Relaxed structures from a DFT study of a Ge dangling bond (backed by three Ge) near the interface of Al2O3 on Ge(001)

They can include metastable forms and reference structures, such as a clean host or a free molecule. Learned potentials proposed many of the starting structures, and made any amorphous part.

A reaction's end (Al52Ge96H5O91, net moment 1 μB), relaxed in r2SCAN:
244
Lattice="11.3521 0 0 0 11.3521 0 0.9681 0.4424 29.8057" pbc="T T T"
O 8.532 8.765 0.089
Ge 5.023 10.581 0.429
Ge 2.072 1.966 0.513
Ge 4.407 4.236 0.489
Ge 7.496 1.423 0.705
Ge 10.59 4.875 0.72
Ge 1.072 6.536 0.813
Ge 7.467 7.459 0.831
Ge 9.891 9.722 0.88
Ge 3.349 0.318 1.891
Ge 5.977 2.93 1.923
Ge 0.289 3.025 1.899
Ge 3.073 5.731 1.959
Ge 5.823 8.794 1.974
Ge 8.843 5.85 2.091
Ge 0.239 8.466 2.076
Ge 8.77 0.053 2.211
Ge 1.754 10.115 3.221
Ge 4.463 7.246 3.331
Ge 10.286 1.548 3.386
Ge 7.338 4.407 3.369
Ge 4.63 1.585 3.502
Ge 1.747 4.29 3.457
Ge 7.322 9.983 3.546
Ge 10.179 7.22 3.618
Ge 0.354 0.121 4.778
Ge 8.795 2.962 4.776
Ge 5.922 5.84 4.781
Ge 3.074 8.666 4.76
Ge 5.964 0.109 4.911
Ge 3.144 2.927 4.902
Ge 0.3 5.726 4.865
Ge 8.755 8.624 4.975
Ge 4.541 4.408 6.25
Ge 1.684 7.221 6.228
Ge 10.237 10.086 6.246
Ge 1.722 1.498 6.293
Ge 7.407 1.544 6.256
Ge 10.207 4.338 6.26
Ge 7.33 7.176 6.311
Ge 4.502 10.026 6.251
Ge 5.956 2.956 7.646
Ge 8.813 0.128 7.679
Ge 0.265 2.922 7.682
Ge 8.783 5.747 7.681
Ge 3.104 5.806 7.658
Ge 0.253 8.613 7.655
Ge 5.918 8.624 7.69
Ge 3.112 11.417 7.702
Ge 4.554 1.507 9.08
Ge 10.206 1.523 9.118
Ge 7.373 4.327 9.087
Ge 1.693 4.364 9.094
Ge 4.505 7.202 9.093
Ge 10.191 7.188 9.1
Ge 1.658 10.012 9.086
Ge 7.372 10.044 9.093
Ge 5.944 5.761 10.445
Ge 3.089 2.878 10.49
Ge 8.764 2.913 10.524
Ge 11.616 5.774 10.534
Ge 3.064 8.602 10.488
Ge 8.759 8.596 10.522
Ge 11.602 11.429 10.502
Ge 5.979 11.473 10.536
Ge 4.557 4.31 11.829
Ge 1.655 1.46 11.949
Ge 10.18 4.319 11.927
Ge 7.315 7.146 11.914
Ge 4.473 10.041 11.861
Ge 10.174 10.047 11.931
Ge 7.402 1.516 12.023
Ge 1.67 7.231 11.963
Ge 3.133 5.695 13.207
Ge 5.817 8.571 13.243
Ge 8.751 5.723 13.328
Ge 11.528 2.827 13.362
Ge 5.953 2.995 13.362
Ge 11.612 8.714 13.384
Ge 3.092 11.398 13.369
Ge 8.81 11.408 13.46
Ge 1.7 4.286 14.583
Ge 4.579 1.471 14.705
Ge 4.446 7.105 14.686
Ge 10.139 7.245 14.656
Ge 7.221 9.942 14.664
Ge 7.453 4.263 14.88
Ge 10.277 1.418 15.025
Ge 1.698 10.063 14.953
Ge 11.653 5.799 15.831
Ge 2.964 2.753 16.012
Ge 6.251 6.046 15.995
Ge 8.56 8.509 16.045
Ge 2.762 8.183 16.148
Ge 5.899 11.386 16.123
Ge 8.434 2.441 16.261
H 7.217 1.131 16.424
Ge 0.636 0.338 16.577
O 7.483 7.17 16.699
O 1.385 6.978 16.789
H 10.959 5.064 16.991
O 1.7 1.875 17.072
O 4.733 10.916 17.319
O 9.197 9.424 17.363
O 3.399 3.608 17.532
O 6.143 3.236 17.581
O 3.593 8.494 17.59
O 5.647 5.932 17.695
O 8.795 2.592 18.012
O 6.6 9.189 18.12
O 11.667 11.017 18.125
Al 4.959 4.331 18.193
Al 4.824 9.407 18.429
H 5.199 1.036 18.55
Al 1.806 3.183 18.573
Al 1.002 6.747 18.596
Al 6.567 7.409 18.567
O 1.751 5.113 18.817
Al 7.098 2.566 18.904
O 11.426 3.081 19.029
Al 8.385 9.336 18.965
O 5.894 1.209 19.206
O 1.244 8.324 19.175
O 10.765 6.185 19.353
O 8.149 7.549 19.383
Al 11.692 9.77 19.409
Al 9.899 2.23 19.59
O 5.136 7.881 19.565
O 4.469 4.719 19.806
O 10.066 9.15 19.856
O 4.476 10.443 19.91
O 8.179 1.765 20.149
O 6.914 3.827 20.134
Al 11.169 4.579 20.108
O 7.743 10.585 20.081
O 2.548 3.003 20.193
Al 2.77 4.917 20.331
Al 9.781 7.419 20.338
Al 6.082 11.155 20.281
O 10.313 0.699 20.603
O 9.731 3.731 20.698
O 1.387 10.693 20.696
O 2.991 6.578 21.046
Al 3.13 10.498 21.077
Al 5.668 4.479 21.204
Al 4.541 7.574 21.188
Al 8.587 0.341 21.328
O 1.106 4.94 21.29
Al 8.16 3.221 21.399
Al 11.673 0.438 21.672
O 5.654 6.203 21.655
O 11.19 7.349 21.733
O 8.78 6.994 21.839
Al 2.725 2.429 21.883
Al 1.433 6.596 21.927
O 3.457 0.687 22.015
O 3.541 9.016 21.998
O 6.251 11.555 21.991
O 4.531 3.39 22.078
O 6.294 8.568 22.156
O 0.982 1.918 22.318
Al 7.074 7.006 22.318
O 8.607 1.783 22.468
O 7.245 4.315 22.47
O 8.525 10.407 22.704
Al 4.905 0.632 23.076
Al 10.046 7.122 23.07
Al 6.797 9.909 23.162
O 11.298 10.908 23.171
O 2.565 3.271 23.52
O 1.765 6.666 23.59
Al 4.283 3.513 23.838
Al 3.88 9.097 23.757
O 5.124 10.419 23.887
O 7.38 6.497 24.004
Al 9.779 10.296 24.005
Al 0.883 2.708 24.055
Al 8.814 1.895 24.174
Al 7.115 4.632 24.188
O 10.016 8.486 24.184
O 4.835 1.876 24.312
O 10.389 5.812 24.252
O 10.277 2.906 24.392
O 4.451 7.65 24.428
O 5.292 4.815 24.568
O 2.6 10.031 24.644
Al 1.063 10.931 24.578
O 7.364 2.788 24.66
Al 12.139 5.936 24.732
O 7.159 9.18 24.88
O 9.026 11.659 24.978
O 1.314 1.254 25.068
O 0.848 4.247 25.197
Al 9.947 4.401 25.396
Al 7.647 7.521 25.407
Al 4.913 6.385 25.464
O 11.207 10.1 25.59
O 8.172 4.743 25.733
Al 10.73 8.277 25.951
Al 5.175 1.517 26.059
O 12.039 7.003 26.144
O 6.579 0.426 26.2
Al 6.434 10.025 26.317
O 3.732 0.596 26.446
Al 7.307 3.271 26.405
O 9.058 7.68 26.431
Al 3.266 10.156 26.37
O 6.348 6.926 26.504
O 2.774 3.109 26.642
O 3.789 5.902 26.743
Al 8.404 11.744 26.732
Al 2.136 1.454 26.768
O 5.626 3.034 26.851
Al 0.926 3.845 26.973
O 2.78 8.52 26.979
O 4.895 9.631 27.002
O 8.468 2.183 27.072
O 10.459 4.046 27.061
O 1.707 10.977 27.233
Al 2.163 6.841 27.279
O 7.938 10.016 27.349
Al 11.275 10.6 27.441
O 11.963 2.181 27.529
O 10.006 0.426 27.56
Al 3.507 4.343 27.597
O 10.733 8.933 27.67
Al 10.155 2.293 27.808
O 1.801 5.092 27.871
Al 8.997 8.707 27.963
Al 6.4 6.847 28.303
Al 3.888 8.63 28.458
O 6.266 5.206 28.899
O 8.007 7.488 28.904
H 5.551 10.548 28.876
O 2.651 1.361 28.976
O 2.544 7.343 28.985
Al 2.143 11.048 29.002
O 5.247 7.799 29.108
H 10.977 5.057 29.15
O 11.776 10.827 29.32
O 3.974 3.775 29.368
O 9.684 2.583 29.506
O 3.296 9.928 29.489
O 7.332 0.748 29.691

A reaction's end (Al52Ge96H5O91, net moment 1 μB), relaxed in HSE06:
244
Lattice="11.3521 0 0 0 11.3521 0 0.9681 0.4424 29.8057" pbc="T T T"
O 8.542 8.741 0.086
Ge 5.016 10.563 0.448
Ge 2.061 1.961 0.533
Ge 4.391 4.235 0.493
Ge 7.471 1.427 0.684
Ge 10.604 4.88 0.748
Ge 1.08 6.55 0.816
Ge 7.475 7.452 0.823
Ge 9.885 9.71 0.869
Ge 3.352 0.317 1.903
Ge 5.973 2.936 1.923
Ge 0.312 3.04 1.937
Ge 3.08 5.745 1.964
Ge 5.848 8.796 1.99
Ge 8.851 5.858 2.105
Ge 0.245 8.479 2.079
Ge 8.783 0.073 2.182
Ge 1.763 10.122 3.228
Ge 4.479 7.253 3.339
Ge 10.294 1.555 3.392
Ge 7.344 4.409 3.373
Ge 4.641 1.594 3.508
Ge 1.771 4.312 3.476
Ge 7.351 10.007 3.543
Ge 10.194 7.232 3.626
Ge 0.37 0.133 4.783
Ge 8.809 2.975 4.783
Ge 5.941 5.852 4.787
Ge 3.093 8.68 4.766
Ge 5.993 0.129 4.912
Ge 3.171 2.946 4.913
Ge 0.322 5.747 4.875
Ge 8.779 8.65 4.978
Ge 1.708 7.24 6.242
Ge 4.533 10.044 6.244
Ge 1.743 1.517 6.292
Ge 7.43 1.562 6.276
Ge 4.57 4.424 6.263
Ge 10.227 4.355 6.259
Ge 7.352 7.2 6.308
Ge 10.263 10.104 6.259
Ge 8.85 0.152 7.697
Ge 0.291 2.946 7.679
Ge 5.987 2.983 7.67
Ge 3.135 5.827 7.67
Ge 8.814 5.779 7.674
Ge 0.283 8.639 7.67
Ge 5.946 8.65 7.691
Ge 3.154 11.443 7.69
Ge 4.575 1.529 9.092
Ge 10.253 1.551 9.133
Ge 1.716 4.386 9.094
Ge 7.421 4.366 9.094
Ge 4.538 7.231 9.1
Ge 10.214 7.213 9.107
Ge 1.714 10.041 9.078
Ge 7.398 10.071 9.099
Ge 6.017 0.157 10.547
Ge 3.103 2.903 10.5
Ge 8.815 2.955 10.533
Ge 5.991 5.804 10.45
Ge 11.65 5.803 10.535
Ge 3.1 8.63 10.5
Ge 8.797 8.639 10.532
Ge 0.34 11.47 10.498
Ge 4.583 4.345 11.799
Ge 10.259 4.333 11.949
Ge 7.349 7.198 11.932
Ge 4.512 10.07 11.87
Ge 10.258 10.091 11.894
Ge 1.704 1.494 12.009
Ge 7.452 1.558 12.02
Ge 1.697 7.255 11.97
Ge 3.17 5.719 13.194
Ge 5.966 3.034 13.332
Ge 8.822 5.776 13.302
Ge 5.853 8.631 13.28
Ge 11.563 2.838 13.444
Ge 11.642 8.748 13.386
Ge 3.161 11.414 13.419
Ge 8.97 11.516 13.406
Ge 7.372 10.054 14.545
Ge 1.808 4.286 14.617
Ge 4.428 7.152 14.686
Ge 10.173 7.277 14.681
Ge 4.694 1.469 14.757
Ge 7.443 4.381 14.795
Ge 1.666 10.139 14.971
Ge 10.138 1.621 15.148
Ge 11.71 5.804 15.808
Ge 6.602 0.499 15.973
Ge 6.217 6.097 16.011
Ge 8.554 8.578 16.02
Ge 3.115 2.788 16.11
Ge 2.732 8.222 16.122
Ge 7.979 2.549 16.374
Ge 0.578 0.451 16.579
O 7.373 7.332 16.653
O 1.406 6.997 16.779
H 4.363 11.12 16.787
H 10.991 5.079 16.959
O 1.752 1.936 17.079
O 6.369 3.129 17.376
O 9.109 9.507 17.356
O 3.709 8.493 17.477
O 3.592 3.535 17.651
O 5.801 5.858 17.744
O 4.25 11.057 17.738
O 8.71 2.349 18.053
O 11.699 11.032 18.099
H 4.873 0.417 18.199
O 6.494 9.269 18.226
Al 5.249 4.241 18.402
Al 1.826 3.157 18.575
Al 0.98 6.757 18.57
Al 6.544 7.448 18.556
Al 4.735 9.334 18.589
O 1.678 5.085 18.783
Al 7.031 2.344 18.936
O 11.4 3.061 18.994
Al 8.359 9.382 18.97
O 5.863 1.049 19.052
O 1.253 8.341 19.122
O 10.74 6.207 19.316
O 8.128 7.593 19.358
Al 11.696 9.786 19.374
Al 9.857 2.221 19.544
O 5.083 7.801 19.581
O 6.521 3.829 19.755
O 4.354 4.812 19.82
O 10.07 9.159 19.815
Al 11.169 4.582 20.028
O 4.484 10.353 20.065
O 7.772 10.619 20.107
O 2.495 3.018 20.221
O 8.077 1.853 20.325
Al 2.691 4.939 20.308
Al 9.766 7.44 20.308
Al 6.084 11.173 20.251
O 10.268 0.716 20.573
O 9.717 3.743 20.654
O 1.362 10.689 20.706
O 2.92 6.597 21.038
Al 5.588 4.445 21.144
Al 3.093 10.469 21.147
Al 4.492 7.525 21.212
O 1.045 4.966 21.26
Al 8.563 0.317 21.376
Al 8.344 3.12 21.567
Al 11.632 0.446 21.657
O 5.631 6.16 21.676
O 11.151 7.373 21.708
O 8.758 6.984 21.804
Al 2.716 2.408 21.882
Al 1.379 6.611 21.911
O 3.437 0.667 22.044
O 3.482 8.967 22.047
O 6.278 11.555 21.994
O 4.536 3.318 22.067
O 6.263 8.545 22.142
O 0.966 1.907 22.326
O 7.222 4.225 22.32
Al 7.053 7.001 22.279
O 8.795 1.705 22.559
O 8.51 10.363 22.716
Al 10.022 7.109 23.044
Al 4.912 0.61 23.061
Al 6.779 9.878 23.148
O 11.287 10.9 23.163
O 2.567 3.256 23.513
O 1.714 6.678 23.569
Al 4.288 3.464 23.82
Al 3.87 9.064 23.782
O 7.385 6.445 23.946
O 5.119 10.39 23.869
Al 9.782 10.26 23.992
Al 0.892 2.696 24.056
Al 7.104 4.593 24.089
O 10.376 5.794 24.224
O 10.008 8.459 24.174
O 4.832 1.836 24.314
Al 8.867 1.848 24.272
O 10.299 2.897 24.423
O 4.437 7.608 24.439
O 5.298 4.776 24.529
O 7.375 2.772 24.556
Al 1.059 10.92 24.569
Al 12.12 5.93 24.717
O 2.598 10.026 24.654
O 7.134 9.118 24.863
O 9.037 11.587 24.995
O 1.317 1.241 25.061
O 0.857 4.248 25.187
Al 9.937 4.401 25.384
Al 7.633 7.46 25.377
Al 4.9 6.334 25.459
O 11.21 10.074 25.578
O 8.157 4.715 25.657
Al 10.713 8.257 25.932
Al 5.177 1.472 26.056
O 12.024 6.994 26.13
O 6.581 11.731 26.179
Al 7.308 3.241 26.31
Al 6.42 9.978 26.29
O 9.041 7.639 26.407
Al 3.246 10.156 26.375
O 3.718 0.593 26.471
O 6.343 6.869 26.485
O 2.75 3.108 26.681
O 3.765 5.88 26.74
Al 8.398 11.684 26.723
Al 2.115 1.451 26.763
O 5.673 2.973 26.814
O 8.512 2.15 26.903
Al 0.897 3.846 26.96
O 10.439 4.058 27.047
O 2.756 8.519 26.979
O 4.876 9.616 26.973
O 1.686 10.98 27.225
Al 2.14 6.847 27.272
O 7.917 9.971 27.332
Al 11.257 10.577 27.433
O 11.927 2.175 27.491
Al 3.429 4.365 27.637
O 10.703 8.912 27.644
O 9.98 11.748 27.578
Al 10.131 2.28 27.763
O 1.752 5.104 27.87
Al 8.977 8.666 27.936
Al 6.391 6.826 28.29
Al 3.879 8.622 28.441
O 6.245 5.201 28.908
O 8 7.469 28.905
H 5.545 10.508 28.903
O 2.585 1.365 29.013
O 2.546 7.328 28.98
Al 2.128 11.043 28.992
O 5.245 7.796 29.073
H 10.984 5.034 29.185
O 11.768 10.782 29.3
O 9.588 2.597 29.426
O 3.946 3.778 29.382
O 3.291 9.929 29.459
O 7.301 0.747 29.706

A reaction's end (Al52Ge96H5O91, net moment 1 μB), relaxed in HSE06:
244
Lattice="11.3521 0 0 0 11.3521 0 0.9681 0.4424 29.8057" pbc="T T T"
O 8.544 8.739 0.072
Ge 5.014 10.57 0.442
Ge 2.058 1.961 0.518
Ge 4.391 4.237 0.492
Ge 7.465 1.432 0.678
Ge 10.598 4.886 0.743
Ge 1.076 6.553 0.814
Ge 7.472 7.455 0.824
Ge 9.884 9.713 0.865
Ge 3.343 0.319 1.894
Ge 5.968 2.938 1.922
Ge 0.304 3.039 1.922
Ge 3.074 5.746 1.964
Ge 5.841 8.802 1.983
Ge 8.843 5.86 2.101
Ge 0.237 8.48 2.079
Ge 8.774 0.075 2.176
Ge 1.751 10.129 3.224
Ge 4.469 7.261 3.336
Ge 10.285 1.56 3.384
Ge 7.333 4.417 3.369
Ge 4.625 1.599 3.503
Ge 1.756 4.312 3.471
Ge 7.337 10.012 3.54
Ge 10.18 7.236 3.624
Ge 0.355 0.137 4.779
Ge 8.795 2.978 4.773
Ge 5.927 5.856 4.784
Ge 3.077 8.686 4.76
Ge 5.972 0.132 4.909
Ge 3.154 2.948 4.912
Ge 0.305 5.749 4.872
Ge 8.764 8.653 4.977
Ge 1.69 7.248 6.234
Ge 4.506 10.053 6.247
Ge 1.723 1.521 6.293
Ge 7.412 1.569 6.262
Ge 4.552 4.429 6.261
Ge 10.205 4.36 6.257
Ge 7.333 7.204 6.309
Ge 10.246 10.109 6.256
Ge 8.823 0.158 7.684
Ge 0.268 2.951 7.678
Ge 5.966 2.982 7.663
Ge 3.112 5.831 7.662
Ge 8.79 5.779 7.681
Ge 0.262 8.64 7.668
Ge 5.92 8.656 7.686
Ge 3.123 11.448 7.704
Ge 4.554 1.54 9.097
Ge 10.22 1.556 9.124
Ge 1.693 4.394 9.09
Ge 7.389 4.362 9.098
Ge 4.512 7.235 9.094
Ge 10.194 7.216 9.11
Ge 1.673 10.045 9.093
Ge 7.373 10.08 9.088
Ge 5.955 5.804 10.449
Ge 3.074 2.914 10.499
Ge 8.788 2.951 10.537
Ge 11.625 5.799 10.54
Ge 3.075 8.631 10.499
Ge 8.756 8.637 10.518
Ge 5.99 11.507 10.544
Ge 11.629 11.472 10.508
Ge 4.542 4.367 11.817
Ge 7.322 7.193 11.924
Ge 4.489 10.066 11.871
Ge 10.171 10.101 11.909
Ge 1.654 1.509 11.99
Ge 7.414 1.556 12.022
Ge 10.224 4.335 11.958
Ge 1.671 7.259 11.972
Ge 3.134 5.737 13.241
Ge 5.957 3.068 13.321
Ge 8.775 5.764 13.31
Ge 5.82 8.604 13.278
Ge 11.592 8.751 13.354
Ge 3.106 11.423 13.375
Ge 11.508 2.824 13.454
Ge 8.869 11.49 13.46
Ge 1.744 4.29 14.628
Ge 7.263 10.015 14.62
Ge 4.631 1.505 14.674
Ge 4.443 7.144 14.742
Ge 10.149 7.279 14.661
Ge 7.486 4.302 14.84
Ge 1.637 10.121 14.918
Ge 10.097 1.584 15.177
Ge 11.686 5.836 15.827
Ge 6.26 6.051 15.991
Ge 8.553 8.563 16.029
Ge 6.259 0.342 16.071
Ge 3.08 2.798 16.086
Ge 2.722 8.262 16.129
Ge 7.912 2.354 16.404
Ge 0.566 0.407 16.567
O 7.418 7.272 16.686
O 1.418 7.011 16.809
H 4.059 11.102 16.909
H 10.97 5.146 17.002
O 1.773 1.887 17.092
O 4.926 11.074 17.325
O 9.165 9.459 17.368
O 6.316 3.051 17.463
O 3.509 8.904 17.506
O 3.578 3.523 17.645
O 5.794 5.841 17.726
O 8.718 2.341 18.099
O 11.741 10.982 18.098
O 6.588 9.226 18.214
Al 5.241 4.247 18.399
Al 6.61 7.397 18.532
Al 4.84 9.349 18.509
H 5.247 0.988 18.583
Al 1.838 3.131 18.567
Al 0.973 6.731 18.578
O 1.675 5.06 18.797
Al 7.118 2.478 19.004
O 11.418 3.038 19.004
Al 8.404 9.358 18.977
O 1.246 8.286 19.199
O 5.875 1.191 19.292
O 10.743 6.179 19.337
O 8.158 7.569 19.385
Al 11.716 9.754 19.38
O 5.084 7.805 19.496
Al 9.884 2.213 19.565
O 6.589 3.954 19.762
O 4.364 4.792 19.829
O 10.084 9.151 19.843
O 4.495 10.419 19.931
Al 11.2 4.563 20.036
O 7.789 10.641 20.087
O 2.517 2.99 20.214
Al 2.699 4.912 20.312
Al 9.79 7.42 20.329
Al 6.108 11.117 20.328
O 8.075 1.877 20.387
O 10.28 0.709 20.583
O 9.758 3.725 20.684
O 1.387 10.688 20.694
O 2.931 6.583 21.02
Al 4.487 7.51 21.134
Al 3.124 10.474 21.089
Al 5.621 4.473 21.155
O 1.071 4.942 21.276
Al 8.595 0.321 21.396
Al 8.398 3.127 21.632
O 5.651 6.198 21.647
Al 11.656 0.435 21.658
O 11.167 7.357 21.719
O 8.779 6.973 21.82
Al 2.738 2.397 21.879
Al 1.394 6.599 21.906
O 3.48 0.655 22.013
O 3.552 8.982 21.984
O 6.298 11.536 22.03
O 4.571 3.33 22.065
O 6.328 8.588 22.107
O 0.994 1.893 22.326
O 7.25 4.242 22.333
Al 7.072 7.028 22.276
O 8.838 1.694 22.594
O 8.541 10.364 22.719
Al 4.918 0.593 23.083
Al 10.039 7.103 23.057
Al 6.813 9.878 23.175
O 11.313 10.889 23.16
O 2.596 3.243 23.505
O 1.739 6.677 23.562
Al 3.888 9.055 23.75
Al 4.314 3.462 23.818
O 7.387 6.459 23.946
O 5.133 10.375 23.878
Al 9.812 10.257 24.001
Al 0.918 2.692 24.061
Al 7.119 4.607 24.097
O 10.398 5.788 24.229
O 10.024 8.455 24.179
O 4.849 1.831 24.316
Al 8.89 1.847 24.311
O 10.322 2.901 24.432
O 4.455 7.602 24.409
O 5.313 4.779 24.527
O 7.392 2.782 24.552
O 2.616 10.015 24.631
Al 1.081 10.916 24.571
Al 12.147 5.928 24.715
O 7.154 9.119 24.87
O 9.054 11.574 25.003
O 1.341 1.237 25.061
O 0.892 4.246 25.181
Al 9.952 4.406 25.389
Al 7.649 7.458 25.386
Al 4.91 6.341 25.453
O 11.225 10.074 25.573
O 8.172 4.725 25.66
Al 10.727 8.253 25.937
Al 5.194 1.467 26.063
O 12.04 6.992 26.124
O 6.598 11.727 26.181
Al 7.324 3.244 26.308
Al 6.436 9.974 26.302
O 9.057 7.635 26.412
Al 3.265 10.146 26.363
O 3.735 0.584 26.461
O 6.35 6.873 26.482
O 2.77 3.105 26.682
O 3.773 5.88 26.729
Al 8.414 11.675 26.729
Al 2.136 1.447 26.777
O 5.694 2.968 26.814
O 8.544 2.148 26.862
Al 0.916 3.844 26.956
O 10.46 4.064 27.044
O 2.771 8.514 26.968
O 4.89 9.609 26.968
O 1.701 10.972 27.218
Al 2.151 6.846 27.271
O 7.934 9.966 27.337
Al 11.271 10.577 27.435
O 11.938 2.174 27.484
Al 3.443 4.368 27.637
O 10.72 8.911 27.642
O 9.993 11.747 27.584
Al 10.146 2.281 27.76
O 1.766 5.104 27.865
Al 8.994 8.663 27.949
Al 6.397 6.824 28.291
Al 3.884 8.618 28.441
O 6.239 5.198 28.898
O 8.004 7.464 28.902
H 5.545 10.516 28.896
O 2.599 1.362 28.987
O 2.546 7.332 28.976
Al 2.139 11.038 28.989
O 5.25 7.793 29.069
H 10.985 5.05 29.176
O 11.778 10.783 29.297
O 9.574 2.604 29.408
O 3.95 3.778 29.374
O 3.301 9.926 29.455
O 7.298 0.754 29.689
